Relaxed crystal structures

BiZnO2Cl (P21/m), relaxed in r2SCAN+D4:
{"group": "P2_1/m", "cell": {"a": 6.156, "b": 4.121, "c": 7.115, "beta": 90.45}, "sites": [["Bi", "2e", 0.2038, 0.25, 0.1199], ["Zn", "2e", 0.0959, 0.25, 0.6294], ["O", "2e", 0.0081, 0.25, 0.3632], ["O", "2e", 0.9509, 0.25, 0.8905], ["Cl", "2e", 0.4584, 0.25, 0.7081]]}

Bi2ZnTiO6 (I4mm), relaxed in r2SCAN+D4:
{"group": "I4mm", "cell": {"a": 5.279, "c": 9.442}, "sites": [["Bi", "4b", 0, 0.5, 0], ["Ti", "2a", 0, 0, 0.3004], ["Zn", "2a", 0, 0, 0.7678], ["O", "2a", 0, 0, 0.1134], ["O", "2a", 0, 0, 0.569], ["O", "8c", 0.2499, 0.2499, 0.3582]]}

ZnTeO3 (R-3), relaxed in r2SCAN+D4:
{"group": "R-3", "cell": {"a": 5.119, "c": 19.567}, "sites": [["Zn", "6c", 0, 0, 0.3337], ["Te", "6c", 0, 0, 0.1023], ["O", "18f", 0.3293, 0.0004, 0.0602]]}

BiZnO2Cl (Pmmn), relaxed in r2SCAN+D4:
{"group": "Pmmn", "origin": 2, "cell": {"a": 3.572, "b": 4.038, "c": 11.973}, "sites": [["Bi", "2a", 0.25, 0.25, 0.1133], ["O", "2b", 0.25, 0.75, -0.0067], ["O", "2b", 0.25, 0.75, 0.2312], ["Zn", "2a", 0.25, 0.25, 0.6934], ["Cl", "2b", 0.25, 0.75, 0.5988]]}

BiZnO2Cl (P21/m), relaxed in r2SCAN+D4:
{"group": "P2_1/m", "cell": {"a": 4.06, "b": 3.577, "c": 11.903, "beta": 90.5}, "sites": [["Bi", "2e", 0.2715, 0.25, 0.1137], ["O", "2e", 0.7386, 0.25, -0.0068], ["O", "2e", 0.7416, 0.25, 0.2325], ["Zn", "2e", 0.2511, 0.25, 0.6923], ["Cl", "2e", 0.7517, 0.25, 0.5983]]}

BiZnO2Cl (P4/nmm), relaxed in r2SCAN+D4:
{"group": "P4/nmm", "origin": 2, "cell": {"a": 3.852, "c": 13.824}, "sites": [["Bi", "2c", 0.25, 0.25, 0.1116], ["O", "4f", 0.75, 0.25, 0.1831], ["Zn", "2c", 0.25, 0.25, 0.7416], ["Cl", "2c", 0.25, 0.25, 0.5902]]}

ZnPoO3 (R3c), relaxed in r2SCAN+D4:
{"group": "R3c", "cell": {"a": 5.614, "c": 14.254}, "sites": [["Po", "6a", 0, 0, 0], ["Zn", "6a", 0, 0, 0.2147], ["O", "18b", 0.4104, 0.0302, 0.9315]]}

HgZnPo2O6 (R3), relaxed in r2SCAN+D4:
{"group": "R3", "cell": {"a": 5.79, "c": 14.613}, "sites": [["Po", "3a", 0, 0, 0], ["Po", "3a", 0, 0, 0.5109], ["Zn", "3a", 0, 0, 0.2141], ["Hg", "3a", 0, 0, 0.7435], ["O", "9b", 0.3888, 0.0206, 0.9284], ["O", "9b", 0.9322, 0.604, 0.431]]}

BiZnO2Cl (P4mm), relaxed in r2SCAN+D4:
{"group": "P4mm", "cell": {"a": 3.865, "c": 5.924}, "sites": [["Bi", "1a", 0, 0, 0], ["O", "2c", 0.5, 0, 0.1904], ["Zn", "1b", 0.5, 0.5, 0.3135], ["Cl", "1b", 0.5, 0.5, 0.7]]}

ZnPoO3 (P4mm), relaxed in r2SCAN+D4:
{"group": "P4mm", "cell": {"a": 3.59, "c": 5.043}, "sites": [["Po", "1a", 0, 0, 0], ["O", "2c", 0.5, 0, 0.2447], ["Zn", "1b", 0.5, 0.5, 0.4388], ["O", "1b", 0.5, 0.5, 0.8103]]}

ZnSbO2Cl (P4mm), relaxed in r2SCAN+D4:
{"group": "P4mm", "cell": {"a": 3.763, "c": 6.044}, "sites": [["Sb", "1a", 0, 0, 0], ["O", "2c", 0.5, 0, 0.1712], ["Zn", "1b", 0.5, 0.5, 0.3126], ["Cl", "1b", 0.5, 0.5, 0.6807]]}

ZnAsO2Cl (P4mm), relaxed in r2SCAN+D4:
{"group": "P4mm", "cell": {"a": 3.603, "c": 5.988}, "sites": [["As", "1a", 0, 0, 0], ["O", "2c", 0.5, 0, 0.1505], ["Zn", "1b", 0.5, 0.5, 0.3112], ["Cl", "1b", 0.5, 0.5, 0.6771]]}

ZnSbO2Br (P4mm), relaxed in r2SCAN+D4:
{"group": "P4mm", "cell": {"a": 3.781, "c": 6.342}, "sites": [["Sb", "1a", 0, 0, 0], ["O", "2c", 0.5, 0, 0.1621], ["Zn", "1b", 0.5, 0.5, 0.2962], ["Br", "1b", 0.5, 0.5, 0.6683]]}

ZnSbO2Br (Cmcm), relaxed in r2SCAN+D4:
{"group": "Cmcm", "cell": {"a": 5.271, "b": 16.401, "c": 5.189}, "sites": [["Sb", "4c", 0, 0.0654, 0.25], ["Zn", "4c", 0, 0.4456, 0.25], ["Br", "4c", 0, 0.3066, 0.25], ["O", "8e", 0.2379, 0, 0]]}

ZnSbO2Cl (Cmcm), relaxed in r2SCAN+D4:
{"group": "Cmcm", "cell": {"a": 5.278, "b": 15.542, "c": 5.197}, "sites": [["Sb", "4c", 0, 0.0689, 0.25], ["Zn", "4c", 0, 0.4431, 0.25], ["Cl", "4c", 0, 0.3049, 0.25], ["O", "8e", 0.2379, 0, 0]]}

ZnSbO2Cl (Cmcm), relaxed in r2SCAN+rVV10:
{"group": "Cmcm", "cell": {"a": 5.27, "b": 15.489, "c": 5.188}, "sites": [["Sb", "4c", 0, 0.0694, 0.25], ["Zn", "4c", 0, 0.443, 0.25], ["Cl", "4c", 0, 0.3042, 0.25], ["O", "8e", 0.238, 0, 0]]}
